Relaxed structures from a DFT study of the bcc W(110) / 7 F atoms per nm² / fcc Cu(111) junction

They can include metastable forms and reference structures, such as a clean host or a free molecule. Learned potentials proposed many of the starting structures, and made any amorphous part.

The stack (Cu82F7W70), relaxed in r2SCAN under constraints:
159
Lattice="8.8612 0 0 -2.2153 11.2349 0 0 0 33" pbc="T T F"
W 2.215 0 6.5
W 6.646 0 6.5
W 0 1.605 6.5
W 4.431 1.605 6.5
W 2.215 3.21 6.5
W 6.646 3.21 6.5
W 0 4.815 6.5
W 4.431 4.815 6.5
W 2.215 6.42 6.5
W 6.646 6.42 6.5
W 0 8.025 6.5
W 4.431 8.025 6.5
W 2.215 9.63 6.5
W 6.646 9.63 6.5
W 0 0 8.741
W 4.431 0 8.741
W 2.215 1.605 8.741
W 6.646 1.605 8.741
W 0 3.21 8.741
W 4.431 3.21 8.741
W 2.215 4.815 8.741
W 6.646 4.815 8.741
W 0 6.42 8.741
W 4.431 6.42 8.741
W 2.215 8.025 8.741
W 6.646 8.025 8.741
W 0 9.63 8.741
W 4.431 9.63 8.741
W 6.642 0.001 11.006
W -0.01 1.596 10.992
W 4.437 1.598 10.996
W 2.21 3.206 10.968
W 6.647 3.202 10.983
W -0.001 4.816 10.966
W 4.431 4.811 10.967
W 2.221 6.426 10.967
W 6.645 6.426 10.972
W -0.002 8.035 10.986
W 4.438 8.029 10.975
W 2.211 9.638 11.005
W 6.654 9.635 11.008
W 0.001 11.229 11.003
W 2.207 1.613 13.193
W -0.008 3.214 13.198
W 4.433 3.212 13.203
W 2.212 4.818 13.175
W 6.648 4.809 13.201
W -0.006 6.427 13.19
W 4.442 6.415 13.186
W 2.21 8.017 13.195
W 6.66 8.027 13.235
W 4.439 9.631 13.236
W 4.427 0.005 13.293
W 6.64 1.588 13.289
W 0.001 9.643 13.309
W 6.635 11.226 13.267
W 2.177 0.161 15.437
W 0.068 1.704 15.435
W 4.375 1.703 15.44
W 2.2 3.268 15.372
W -0.036 4.833 15.394
W 4.435 4.817 15.404
W 2.195 6.369 15.377
W 6.662 6.417 15.42
W 4.408 7.935 15.37
W 6.624 3.327 15.457
W -0.003 7.935 15.474
W 2.277 9.46 15.477
W 4.411 11.047 15.501
W 6.625 9.608 15.551
F 6.032 1.562 16.764
F 0.956 9.144 17.009
F -0.99 10.486 17.031
F 3.417 0.551 17.066
F 3.138 10.483 17.076
F 5.522 10.556 17.199
F 8.483 1.536 17.362
Cu 2.534 4.901 17.538
Cu 0.369 3.602 17.602
Cu 7.006 4.895 17.576
Cu 4.827 6.247 17.551
Cu 0.362 6.251 17.575
Cu 7.087 7.609 17.638
Cu 4.768 3.672 17.676
Cu 2.69 7.473 17.657
Cu 2.613 2.423 17.793
Cu 4.887 8.667 17.843
Cu -0.384 4.929 19.644
Cu -0.416 2.44 19.748
Cu 1.81 3.689 19.713
Cu 6.263 3.694 19.681
Cu 4.047 4.953 19.68
Cu 1.827 6.209 19.661
Cu 6.277 6.211 19.661
Cu -0.377 7.446 19.699
Cu 1.812 8.696 19.738
Cu -0.41 9.938 19.746
Cu 1.801 1.198 19.797
Cu 6.222 1.207 19.777
Cu 4.048 2.451 19.779
Cu 4.036 7.446 19.753
Cu 6.287 8.687 19.809
Cu 4.004 9.939 19.797
Cu 1.794 11.197 19.774
Cu 6.225 11.173 19.777
Cu 0.348 1.209 21.801
Cu 4.785 1.203 21.812
Cu 2.576 2.464 21.818
Cu 7.004 2.465 21.791
Cu 0.365 3.707 21.784
Cu 4.804 3.709 21.794
Cu 2.588 4.95 21.761
Cu 7.021 4.949 21.764
Cu 0.373 6.181 21.763
Cu 4.809 6.188 21.775
Cu 2.579 7.43 21.796
Cu 7.022 7.422 21.807
Cu 0.359 8.675 21.788
Cu 4.795 8.679 21.826
Cu -1.85 9.936 21.812
Cu 2.562 9.93 21.805
Cu 0.353 11.182 21.8
Cu 4.784 11.189 21.8
Cu 3.342 1.191 23.849
Cu 7.773 1.191 23.849
Cu 1.127 2.439 23.849
Cu 5.557 2.439 23.849
Cu 3.342 3.688 23.849
Cu 7.773 3.688 23.849
Cu 1.127 4.936 23.849
Cu 5.557 4.936 23.849
Cu -1.089 6.184 23.849
Cu 3.342 6.184 23.849
Cu 1.127 7.433 23.849
Cu 5.557 7.433 23.849
Cu -1.089 8.681 23.849
Cu 3.342 8.681 23.849
Cu 1.127 9.929 23.849
Cu 5.557 9.929 23.849
Cu -1.089 11.178 23.849
Cu 3.342 11.178 23.849
Cu 1.894 1.191 25.915
Cu 6.324 1.191 25.915
Cu -0.322 2.439 25.915
Cu 4.109 2.439 25.915
Cu 1.894 3.688 25.915
Cu 6.324 3.688 25.915
Cu -0.322 4.936 25.915
Cu 4.109 4.936 25.915
Cu 1.894 6.184 25.915
Cu 6.324 6.184 25.915
Cu -0.322 7.433 25.915
Cu 4.109 7.433 25.915
Cu 1.894 8.681 25.915
Cu 6.324 8.681 25.915
Cu -0.322 9.929 25.915
Cu 4.109 9.929 25.915
Cu 1.894 11.178 25.915
Cu 6.324 11.178 25.915

The stack (Cu80F7W70), relaxed in r2SCAN under constraints:
157
Lattice="8.8612 0 0 -2.2153 11.2349 0 0 0 33" pbc="T T F"
W 2.215 0 6.5
W 6.646 0 6.5
W 0 1.605 6.5
W 4.431 1.605 6.5
W 2.215 3.21 6.5
W 6.646 3.21 6.5
W 0 4.815 6.5
W 4.431 4.815 6.5
W 2.215 6.42 6.5
W 6.646 6.42 6.5
W 0 8.025 6.5
W 4.431 8.025 6.5
W 2.215 9.63 6.5
W 6.646 9.63 6.5
W 0 0 8.741
W 4.431 0 8.741
W 2.215 1.605 8.741
W 6.646 1.605 8.741
W 0 3.21 8.741
W 4.431 3.21 8.741
W 2.215 4.815 8.741
W 6.646 4.815 8.741
W 0 6.42 8.741
W 4.431 6.42 8.741
W 2.215 8.025 8.741
W 6.646 8.025 8.741
W 0 9.63 8.741
W 4.431 9.63 8.741
W 0.002 1.599 10.978
W 4.431 1.6 10.977
W 2.216 3.209 10.962
W 6.645 3.21 10.971
W 0.001 4.819 10.977
W 4.428 4.82 10.979
W 2.213 6.427 10.988
W 6.638 6.427 10.982
W -0.003 8.028 11
W 4.428 8.028 11.005
W 2.216 9.625 10.999
W 6.646 9.626 11.006
W 0 11.227 10.987
W 4.439 11.227 10.983
W 2.226 1.597 13.207
W 6.644 1.599 13.204
W -0.003 3.194 13.194
W 4.436 3.225 13.196
W 2.206 4.824 13.21
W 6.65 4.818 13.204
W -0.031 6.426 13.206
W 4.439 6.423 13.237
W 2.244 11.229 13.199
W 6.642 11.227 13.242
W 2.209 8.032 13.276
W 6.646 8.024 13.26
W 0.007 9.62 13.273
W 4.423 9.628 13.262
W 2.346 0.065 15.337
W 2.106 6.343 15.328
W 6.585 0.024 15.43
W 4.443 1.614 15.397
W -0.012 1.668 15.411
W 2.223 3.211 15.372
W 6.652 3.208 15.389
W -0.005 4.799 15.402
W 4.462 4.765 15.414
W 6.714 6.403 15.452
W 4.499 7.978 15.494
W 6.587 9.65 15.482
W -0.011 8.049 15.551
W 2.222 9.61 15.557
F 0.811 0.046 16.753
F 3.605 6.411 16.792
F 5.735 7.405 17.098
F 3.504 8.839 17.101
F -1.219 8.901 17.11
F 5.368 10.322 17.075
F 1.153 8.713 17.188
Cu 4.383 0.35 17.543
Cu 6.538 1.786 17.492
Cu 2.279 1.888 17.532
Cu -0.125 3.167 17.487
Cu 4.384 3.232 17.476
Cu 1.989 4.525 17.532
Cu 6.598 4.619 17.486
Cu -0.049 6.05 17.549
Cu 1.313 0.638 19.541
Cu 3.588 1.851 19.539
Cu 7.989 1.886 19.512
Cu 1.338 3.123 19.517
Cu 5.79 3.154 19.497
Cu 3.529 4.381 19.522
Cu 7.976 4.434 19.515
Cu 1.225 8.103 19.497
Cu -0.973 9.369 19.545
Cu 3.453 9.382 19.512
Cu 5.706 10.633 19.515
Cu 5.753 0.625 19.555
Cu 5.694 5.629 19.558
Cu 1.292 5.656 19.579
Cu -0.992 6.886 19.603
Cu 3.472 6.864 19.56
Cu 5.671 8.122 19.565
Cu 1.253 10.609 19.579
Cu 2.748 0.647 21.613
Cu 7.186 0.649 21.59
Cu 0.541 1.895 21.595
Cu 4.981 1.898 21.605
Cu 2.76 3.127 21.592
Cu 7.192 3.138 21.586
Cu 0.535 4.37 21.601
Cu 4.964 4.368 21.596
Cu 2.744 5.615 21.603
Cu 7.164 5.617 21.616
Cu 0.516 6.88 21.607
Cu 4.942 6.875 21.595
Cu 2.719 8.131 21.567
Cu 7.149 8.133 21.606
Cu 0.51 9.37 21.586
Cu 4.937 9.385 21.571
Cu -1.695 10.631 21.574
Cu 2.739 10.629 21.598
Cu 4.19 0.646 23.65
Cu 8.621 0.646 23.65
Cu 1.975 1.894 23.65
Cu 6.405 1.894 23.65
Cu -0.241 3.143 23.65
Cu 4.19 3.143 23.65
Cu 1.975 4.391 23.65
Cu 6.405 4.391 23.65
Cu -0.241 5.639 23.65
Cu 4.19 5.639 23.65
Cu 1.975 6.888 23.65
Cu 6.405 6.888 23.65
Cu -0.241 8.136 23.65
Cu 4.19 8.136 23.65
Cu 1.975 9.384 23.65
Cu 6.405 9.384 23.65
Cu -0.241 10.633 23.65
Cu 4.19 10.633 23.65
Cu 1.208 0.646 25.715
Cu 5.638 0.646 25.715
Cu 3.423 1.894 25.715
Cu 7.854 1.894 25.715
Cu 1.208 3.143 25.715
Cu 5.638 3.143 25.715
Cu 3.423 4.391 25.715
Cu 7.854 4.391 25.715
Cu 1.208 5.639 25.715
Cu 5.638 5.639 25.715
Cu -1.008 6.888 25.715
Cu 3.423 6.888 25.715
Cu 1.208 8.136 25.715
Cu 5.638 8.136 25.715
Cu -1.008 9.384 25.715
Cu 3.423 9.384 25.715
Cu 1.208 10.633 25.715
Cu 5.638 10.633 25.715

The stack (Cu82F7W69), relaxed in r2SCAN under constraints:
158
Lattice="8.8612 0 0 -2.2153 11.2349 0 0 0 33" pbc="T T F"
W 2.215 0 6.5
W 6.646 0 6.5
W 0 1.605 6.5
W 4.431 1.605 6.5
W 2.215 3.21 6.5
W 6.646 3.21 6.5
W 0 4.815 6.5
W 4.431 4.815 6.5
W 2.215 6.42 6.5
W 6.646 6.42 6.5
W 0 8.025 6.5
W 4.431 8.025 6.5
W 2.215 9.63 6.5
W 6.646 9.63 6.5
W 0 0 8.741
W 4.431 0 8.741
W 2.215 1.605 8.741
W 6.646 1.605 8.741
W 0 3.21 8.741
W 4.431 3.21 8.741
W 2.215 4.815 8.741
W 6.646 4.815 8.741
W 0 6.42 8.741
W 4.431 6.42 8.741
W 2.215 8.025 8.741
W 6.646 8.025 8.741
W 0 9.63 8.741
W 4.431 9.63 8.741
W -0.003 1.592 10.991
W 4.433 1.6 10.974
W 2.216 3.205 10.97
W 6.647 3.207 10.971
W 0.002 4.816 10.967
W 4.428 4.818 10.975
W 2.217 6.424 10.973
W 6.645 6.431 10.991
W 0 8.032 10.992
W 4.428 8.03 10.989
W 2.217 9.63 11.001
W 6.641 9.629 11.01
W 0 11.228 10.99
W 4.429 11.228 10.992
W 2.213 1.605 13.207
W 6.636 1.612 13.213
W -0.007 3.22 13.191
W 4.427 3.199 13.192
W 2.208 4.818 13.193
W 6.64 4.812 13.189
W 0 6.424 13.208
W 4.421 6.407 13.21
W 2.216 8.035 13.221
W 2.211 11.222 13.221
W 8.844 0 13.267
W 6.624 8.026 13.268
W -0.027 9.631 13.273
W 4.444 9.629 13.285
W 2.23 0.112 15.428
W 4.401 1.609 15.423
W -0.003 1.667 15.435
W 2.183 3.237 15.403
W 6.648 3.226 15.399
W -0.034 4.787 15.398
W 4.435 4.796 15.402
W 2.195 6.415 15.424
W 6.636 6.356 15.433
W 0.016 7.911 15.426
W 6.568 0.066 15.468
W 4.358 7.96 15.473
W 2.212 9.628 15.486
F 0.321 9.628 16.694
F 0.702 0.195 16.758
F -1.508 7.823 16.76
F 4.982 8.426 17.222
F 4.975 10.87 17.232
Cu 4.739 3.294 17.529
Cu 2.52 4.718 17.536
F 2.643 9.643 17.489
Cu 2.563 2.026 17.648
Cu 6.93 2.003 17.611
Cu 0.296 3.322 17.56
Cu 6.947 4.711 17.553
Cu 0.353 6.013 17.641
Cu 4.717 6.004 17.615
Cu 4.652 0.661 17.766
Cu 2.459 7.357 17.764
F -1.813 9.633 18.466
Cu 3.268 3.405 19.646
Cu 7.698 3.375 19.626
Cu 5.483 4.642 19.62
Cu 5.503 2.124 19.673
Cu 1.078 2.167 19.678
Cu 1.053 4.637 19.652
Cu -1.139 5.859 19.677
Cu 3.291 5.909 19.675
Cu -1.05 8.303 19.741
Cu -1.049 10.96 19.743
Cu 3.313 0.904 19.775
Cu 7.747 0.93 19.766
Cu 1.1 7.127 19.767
Cu 5.533 7.099 19.761
Cu 3.342 8.372 19.843
Cu 1.16 9.632 19.774
Cu 5.489 9.632 19.759
Cu 3.341 10.895 19.845
Cu 4.747 3.396 21.735
Cu 2.531 4.639 21.747
Cu 0.351 0.905 21.782
Cu 4.766 0.917 21.823
Cu 2.538 2.164 21.787
Cu 6.968 2.157 21.784
Cu 0.311 3.398 21.763
Cu 6.957 4.627 21.752
Cu 0.322 5.868 21.784
Cu 4.756 5.874 21.784
Cu 2.552 7.114 21.821
Cu 6.996 7.124 21.779
Cu 0.342 8.378 21.789
Cu 4.798 8.383 21.803
Cu -1.859 9.632 21.785
Cu 2.556 9.633 21.828
Cu 0.341 10.887 21.793
Cu 4.797 10.881 21.803
Cu 1.786 0.902 23.841
Cu 6.217 0.902 23.841
Cu 4.002 2.151 23.841
Cu 8.432 2.151 23.841
Cu 1.786 3.399 23.841
Cu 6.217 3.399 23.841
Cu -0.429 4.647 23.841
Cu 4.002 4.647 23.841
Cu 1.786 5.896 23.841
Cu 6.217 5.896 23.841
Cu -0.429 7.144 23.841
Cu 4.002 7.144 23.841
Cu 1.786 8.392 23.841
Cu 6.217 8.392 23.841
Cu -0.429 9.641 23.841
Cu 4.002 9.641 23.841
Cu 1.786 10.889 23.841
Cu 6.217 10.889 23.841
Cu 3.235 0.902 25.906
Cu 7.665 0.902 25.906
Cu 1.019 2.151 25.906
Cu 5.45 2.151 25.906
Cu 3.235 3.399 25.906
Cu 7.665 3.399 25.906
Cu 1.019 4.647 25.906
Cu 5.45 4.647 25.906
Cu 3.235 5.896 25.906
Cu 7.665 5.896 25.906
Cu 1.019 7.144 25.906
Cu 5.45 7.144 25.906
Cu -1.196 8.392 25.906
Cu 3.235 8.392 25.906
Cu 1.019 9.641 25.906
Cu 5.45 9.641 25.906
Cu -1.196 10.889 25.906
Cu 3.235 10.889 25.906

The stack (Cu81F7W70), relaxed in r2SCAN under constraints:
158
Lattice="8.8612 0 0 -2.2153 11.2349 0 0 0 33" pbc="T T F"
W 2.215 0 6.5
W 6.646 0 6.5
W 0 1.605 6.5
W 4.431 1.605 6.5
W 2.215 3.21 6.5
W 6.646 3.21 6.5
W 0 4.815 6.5
W 4.431 4.815 6.5
W 2.215 6.42 6.5
W 6.646 6.42 6.5
W 0 8.025 6.5
W 4.431 8.025 6.5
W 2.215 9.63 6.5
W 6.646 9.63 6.5
W 0 0 8.741
W 4.431 0 8.741
W 2.215 1.605 8.741
W 6.646 1.605 8.741
W 0 3.21 8.741
W 4.431 3.21 8.741
W 2.215 4.815 8.741
W 6.646 4.815 8.741
W 0 6.42 8.741
W 4.431 6.42 8.741
W 2.215 8.025 8.741
W 6.646 8.025 8.741
W 0 9.63 8.741
W 4.431 9.63 8.741
W 0 1.604 10.966
W 4.432 1.601 10.967
W 2.216 3.217 10.971
W 6.642 3.211 10.969
W -0.002 4.824 10.983
W 4.427 4.819 10.978
W 2.209 6.425 11.002
W 6.648 6.427 11.003
W 0 8.021 11.006
W 4.432 8.023 11.007
W 2.225 9.62 10.992
W 6.642 9.622 10.996
W 0.002 11.232 10.97
W 4.433 11.224 10.982
W 4.436 0.006 13.196
W 2.215 1.611 13.18
W 6.646 1.594 13.193
W 0.001 3.209 13.189
W 4.424 3.221 13.195
W 2.196 4.821 13.218
W 6.651 4.808 13.197
W 4.42 6.425 13.243
W 0.006 9.636 13.199
W 6.645 11.232 13.202
W -0.002 6.429 13.295
W 2.229 8.017 13.271
W 6.64 8.027 13.29
W 4.436 9.615 13.286
W 2.222 0.058 15.371
W 6.651 0.072 15.446
W -0.009 1.611 15.386
W 4.456 1.603 15.398
W 2.202 3.209 15.403
W 6.66 3.169 15.367
W 4.435 4.743 15.368
W 0.029 8.168 15.437
W 2.153 9.698 15.444
W 6.688 9.708 15.438
W 0.025 4.741 15.453
W 6.591 6.256 15.471
W 2.228 6.411 15.539
W 4.45 7.806 15.554
F 5.073 9.554 16.803
F -0.926 5.939 17.007
F 1.004 7.284 17.041
F 5.713 7.177 17.125
F -1.233 8.557 17.051
F 3.365 7.075 17.191
F 2.656 9.377 17.338
Cu 2.171 1.678 17.499
Cu 6.579 1.677 17.522
Cu -0.089 3.057 17.529
Cu 4.281 3.123 17.494
Cu -0.028 0.389 17.602
Cu 4.373 0.376 17.584
Cu 6.407 4.301 17.632
Cu 2.08 4.442 17.576
Cu -0.065 10.372 17.747
Cu 2.922 0.502 19.644
Cu 7.345 0.515 19.612
Cu 0.677 1.768 19.597
Cu 5.104 1.761 19.568
Cu 2.879 3.034 19.57
Cu 7.322 3.035 19.592
Cu 0.692 4.275 19.613
Cu 0.738 6.75 19.643
Cu 5.182 6.757 19.633
Cu 5.096 4.274 19.651
Cu 2.938 5.513 19.657
Cu 7.362 5.509 19.669
Cu -1.461 8.023 19.673
Cu 2.963 8.002 19.664
Cu 0.75 9.243 19.749
Cu 5.181 9.268 19.682
Cu -1.503 10.506 19.713
Cu 2.962 10.505 19.696
Cu -0.058 0.536 21.714
Cu 4.378 0.528 21.707
Cu 2.153 1.774 21.677
Cu 6.58 1.776 21.68
Cu -0.064 3.016 21.687
Cu 4.363 3.007 21.681
Cu 2.162 4.259 21.704
Cu 6.586 4.254 21.709
Cu -0.044 5.502 21.702
Cu 4.384 5.513 21.709
Cu 2.173 6.76 21.695
Cu 6.603 6.756 21.694
Cu -0.041 7.996 21.715
Cu 4.394 8.005 21.686
Cu 2.193 9.259 21.728
Cu 6.608 9.259 21.725
Cu -0.043 10.518 21.746
Cu 4.398 10.517 21.717
Cu 1.401 0.528 23.759
Cu 5.832 0.528 23.759
Cu 3.617 1.776 23.759
Cu 8.047 1.776 23.759
Cu 1.401 3.024 23.759
Cu 5.832 3.024 23.759
Cu -0.814 4.273 23.759
Cu 3.617 4.273 23.759
Cu 1.401 5.521 23.759
Cu 5.832 5.521 23.759
Cu -0.814 6.769 23.759
Cu 3.617 6.769 23.759
Cu 1.401 8.018 23.759
Cu 5.832 8.018 23.759
Cu -0.814 9.266 23.759
Cu 3.617 9.266 23.759
Cu 1.401 10.514 23.759
Cu 5.832 10.514 23.759
Cu 2.85 0.528 25.825
Cu 7.28 0.528 25.825
Cu 0.635 1.776 25.825
Cu 5.065 1.776 25.825
Cu 2.85 3.024 25.825
Cu 7.28 3.024 25.825
Cu 0.635 4.273 25.825
Cu 5.065 4.273 25.825
Cu 2.85 5.521 25.825
Cu 7.28 5.521 25.825
Cu 0.635 6.769 25.825
Cu 5.065 6.769 25.825
Cu -1.581 8.018 25.825
Cu 2.85 8.018 25.825
Cu 0.635 9.266 25.825
Cu 5.065 9.266 25.825
Cu -1.581 10.514 25.825
Cu 2.85 10.514 25.825

The stack (Cu83F7W70), relaxed in r2SCAN under constraints:
160
Lattice="8.8612 0 0 -2.2153 11.2349 0 0 0 33" pbc="T T F"
W 2.215 0 6.5
W 6.646 0 6.5
W 0 1.605 6.5
W 4.431 1.605 6.5
W 2.215 3.21 6.5
W 6.646 3.21 6.5
W 0 4.815 6.5
W 4.431 4.815 6.5
W 2.215 6.42 6.5
W 6.646 6.42 6.5
W 0 8.025 6.5
W 4.431 8.025 6.5
W 2.215 9.63 6.5
W 6.646 9.63 6.5
W 0 0 8.741
W 4.431 0 8.741
W 2.215 1.605 8.741
W 6.646 1.605 8.741
W 0 3.21 8.741
W 4.431 3.21 8.741
W 2.215 4.815 8.741
W 6.646 4.815 8.741
W 0 6.42 8.741
W 4.431 6.42 8.741
W 2.215 8.025 8.741
W 6.646 8.025 8.741
W 0 9.63 8.741
W 4.431 9.63 8.741
W 2.215 0.004 10.983
W 6.646 0.003 10.984
W 0.003 1.609 10.996
W 4.426 1.608 10.995
W 2.215 3.209 10.998
W 6.645 3.208 10.994
W 0.001 4.81 10.992
W 4.43 4.809 10.993
W 2.215 6.418 10.975
W 6.646 6.416 10.974
W 0.001 8.024 10.977
W 4.431 8.022 10.973
W 2.215 9.633 10.975
W 6.647 9.632 10.973
W 6.638 1.605 13.23
W 2.215 4.818 13.239
W 6.643 4.816 13.239
W -0.001 6.423 13.195
W 4.429 6.431 13.194
W 2.215 8.026 13.195
W 6.647 8.025 13.19
W 0.003 9.62 13.195
W 4.429 9.63 13.189
W -2.202 11.229 13.214
W 2.199 11.229 13.219
W 2.219 1.597 13.263
W -0.004 3.213 13.251
W 4.428 3.214 13.256
W 2.202 6.46 15.393
W 6.631 6.461 15.393
W -0.003 8.039 15.414
W 4.431 8.032 15.41
W 2.198 9.608 15.411
W 6.65 9.603 15.39
W 4.415 11.172 15.389
W -0.044 1.591 15.46
W 4.462 1.579 15.518
W 2.211 3.239 15.458
W 6.633 3.192 15.46
W -0.009 4.838 15.511
W 4.431 4.836 15.515
W -0.003 11.227 15.521
F 0.086 1.855 17.436
F 2.208 3.215 17.416
F 2.218 0.534 17.461
F 4.338 1.802 17.461
F 6.632 3.122 17.458
F -0.006 4.387 17.472
F 4.461 4.381 17.471
Cu 0.521 6.784 17.627
Cu 4.952 6.841 17.636
Cu 2.721 8.061 17.577
Cu 7.141 8.068 17.574
Cu 0.535 9.354 17.619
Cu 4.896 9.489 17.572
Cu -1.8 10.623 17.712
Cu 2.761 10.746 17.671
Cu 7.097 0.84 17.789
Cu 2.649 5.486 17.763
Cu 7.061 5.503 17.764
Cu -0.935 6.867 19.719
Cu 3.499 6.867 19.72
Cu 1.265 8.117 19.7
Cu 5.692 8.133 19.691
Cu -0.939 9.367 19.712
Cu 3.48 9.37 19.696
Cu 1.315 0.62 19.838
Cu 5.747 0.623 19.827
Cu 3.563 1.868 19.765
Cu 1.351 3.145 19.787
Cu 5.792 3.131 19.786
Cu 1.309 5.645 19.821
Cu 5.734 5.645 19.82
Cu 1.307 10.593 19.772
Cu 5.707 10.636 19.757
Cu 7.991 1.882 19.886
Cu 3.545 4.381 19.864
Cu 7.975 4.388 19.867
Cu 4.283 0.615 21.833
Cu 2.091 1.879 21.818
Cu 4.305 3.119 21.826
Cu 6.5 4.382 21.85
Cu 2.078 6.897 21.835
Cu 6.507 6.897 21.834
Cu -0.146 8.123 21.802
Cu 4.284 8.126 21.79
Cu 2.077 9.353 21.82
Cu 6.498 9.358 21.803
Cu -0.139 10.596 21.836
Cu 4.288 10.595 21.846
Cu 8.725 0.609 21.866
Cu 6.504 1.875 21.856
Cu -0.117 3.133 21.853
Cu 2.074 4.386 21.852
Cu 4.291 5.647 21.853
Cu -0.141 5.65 21.853
Cu 2.845 0.621 23.891
Cu 7.276 0.621 23.891
Cu 0.63 1.87 23.891
Cu 5.061 1.87 23.891
Cu 2.845 3.118 23.891
Cu 7.276 3.118 23.891
Cu 0.63 4.366 23.891
Cu 5.061 4.366 23.891
Cu 2.845 5.615 23.891
Cu 7.276 5.615 23.891
Cu 0.63 6.863 23.891
Cu 5.061 6.863 23.891
Cu -1.585 8.111 23.891
Cu 2.845 8.111 23.891
Cu 0.63 9.36 23.891
Cu 5.061 9.36 23.891
Cu -1.585 10.608 23.891
Cu 2.845 10.608 23.891
Cu 1.397 0.621 25.956
Cu 5.828 0.621 25.956
Cu 3.612 1.87 25.956
Cu 8.043 1.87 25.956
Cu 1.397 3.118 25.956
Cu 5.828 3.118 25.956
Cu -0.818 4.366 25.956
Cu 3.612 4.366 25.956
Cu 1.397 5.615 25.956
Cu 5.828 5.615 25.956
Cu -0.818 6.863 25.956
Cu 3.612 6.863 25.956
Cu 1.397 8.111 25.956
Cu 5.828 8.111 25.956
Cu -0.818 9.36 25.956
Cu 3.612 9.36 25.956
Cu 1.397 10.608 25.956
Cu 5.828 10.608 25.956

The stack (Cu81F7W70), relaxed in r2SCAN under constraints:
158
Lattice="8.8612 0 0 -2.2153 11.2349 0 0 0 33" pbc="T T F"
W 2.215 0 6.5
W 6.646 0 6.5
W 0 1.605 6.5
W 4.431 1.605 6.5
W 2.215 3.21 6.5
W 6.646 3.21 6.5
W 0 4.815 6.5
W 4.431 4.815 6.5
W 2.215 6.42 6.5
W 6.646 6.42 6.5
W 0 8.025 6.5
W 4.431 8.025 6.5
W 2.215 9.63 6.5
W 6.646 9.63 6.5
W 0 0 8.741
W 4.431 0 8.741
W 2.215 1.605 8.741
W 6.646 1.605 8.741
W 0 3.21 8.741
W 4.431 3.21 8.741
W 2.215 4.815 8.741
W 6.646 4.815 8.741
W 0 6.42 8.741
W 4.431 6.42 8.741
W 2.215 8.025 8.741
W 6.646 8.025 8.741
W 0 9.63 8.741
W 4.431 9.63 8.741
W 6.644 0 11.008
W -0.01 1.596 10.993
W 4.435 1.598 10.995
W 2.21 3.207 10.971
W 6.647 3.204 10.979
W 0.001 4.818 10.967
W 4.429 4.813 10.968
W 2.22 6.426 10.967
W 6.647 6.428 10.974
W -0.002 8.035 10.987
W 4.438 8.029 10.974
W 2.211 9.638 11.003
W 6.654 9.634 11.008
W 0 11.229 11.006
W 2.208 1.607 13.201
W -0.009 3.214 13.194
W 4.437 3.208 13.2
W 2.212 4.808 13.192
W 6.648 4.811 13.196
W -0.002 6.427 13.192
W 4.44 6.416 13.183
W 2.211 8.013 13.193
W 6.659 8.03 13.237
W 4.441 9.632 13.233
W 4.42 0.004 13.292
W 6.638 1.589 13.281
W -0.003 9.641 13.314
W 6.643 11.225 13.276
W 0.062 1.71 15.415
W 4.368 1.695 15.433
W 2.21 3.265 15.37
W 6.626 3.326 15.449
W -0.034 4.828 15.394
W 4.428 4.815 15.399
W 2.197 6.383 15.388
W 6.663 6.412 15.408
W 4.41 7.948 15.37
W 2.182 0.191 15.498
W -0.009 7.94 15.474
W 2.275 9.485 15.459
W 4.4 11.066 15.495
W 6.615 9.625 15.568
F 6.053 1.592 16.755
F 0.89 9.271 16.951
F 3.312 0.831 17.127
F -1.049 10.568 17.073
F 3.045 10.584 17.053
F 5.46 10.603 17.211
F -0.3 1.547 17.384
Cu 2.539 4.857 17.511
Cu 4.828 6.25 17.532
Cu 0.384 3.587 17.59
Cu 4.733 3.671 17.641
Cu 7.014 4.89 17.563
Cu 0.382 6.261 17.558
Cu 2.666 7.512 17.636
Cu 7.065 7.597 17.614
Cu 4.861 8.676 17.814
Cu 3.41 1.174 19.641
Cu 3.35 3.656 19.639
Cu 7.792 3.679 19.644
Cu 1.138 4.908 19.603
Cu 5.576 4.904 19.624
Cu -1.062 6.191 19.615
Cu 3.356 6.16 19.62
Cu 7.839 1.184 19.685
Cu 1.197 2.432 19.694
Cu 5.605 2.418 19.664
Cu 1.155 7.425 19.651
Cu 5.614 7.404 19.705
Cu -1.032 8.678 19.698
Cu 3.373 8.667 19.738
Cu 1.182 9.906 19.705
Cu 3.409 11.149 19.701
Cu -1.014 11.164 19.714
Cu 5.636 9.916 19.781
Cu 1.95 1.185 21.719
Cu 6.375 1.176 21.716
Cu -0.278 2.439 21.72
Cu 4.15 2.431 21.712
Cu 1.937 3.689 21.729
Cu 6.367 3.672 21.723
Cu -0.281 4.926 21.71
Cu 4.145 4.921 21.708
Cu 6.365 6.144 21.719
Cu 1.93 6.157 21.709
Cu -0.283 7.398 21.729
Cu 4.149 7.392 21.745
Cu 1.925 8.649 21.742
Cu -0.279 9.905 21.739
Cu 1.938 11.166 21.72
Cu 6.377 11.176 21.746
Cu 6.371 8.645 21.765
Cu 4.148 9.905 21.759
Cu 0.487 1.163 23.783
Cu 4.918 1.163 23.783
Cu 2.703 2.411 23.783
Cu 7.133 2.411 23.783
Cu 0.487 3.66 23.783
Cu 4.918 3.66 23.783
Cu 2.703 4.908 23.783
Cu 7.133 4.908 23.783
Cu 0.487 6.156 23.783
Cu 4.918 6.156 23.783
Cu 2.703 7.405 23.783
Cu 7.133 7.405 23.783
Cu 0.487 8.653 23.783
Cu 4.918 8.653 23.783
Cu -1.728 9.901 23.783
Cu 2.703 9.901 23.783
Cu 0.487 11.15 23.783
Cu 4.918 11.15 23.783
Cu 3.47 1.163 25.848
Cu 7.9 1.163 25.848
Cu 1.254 2.411 25.848
Cu 5.685 2.411 25.848
Cu 3.47 3.66 25.848
Cu 7.9 3.66 25.848
Cu 1.254 4.908 25.848
Cu 5.685 4.908 25.848
Cu -0.961 6.156 25.848
Cu 3.47 6.156 25.848
Cu 1.254 7.405 25.848
Cu 5.685 7.405 25.848
Cu -0.961 8.653 25.848
Cu 3.47 8.653 25.848
Cu 1.254 9.901 25.848
Cu 5.685 9.901 25.848
Cu -0.961 11.15 25.848
Cu 3.47 11.15 25.848
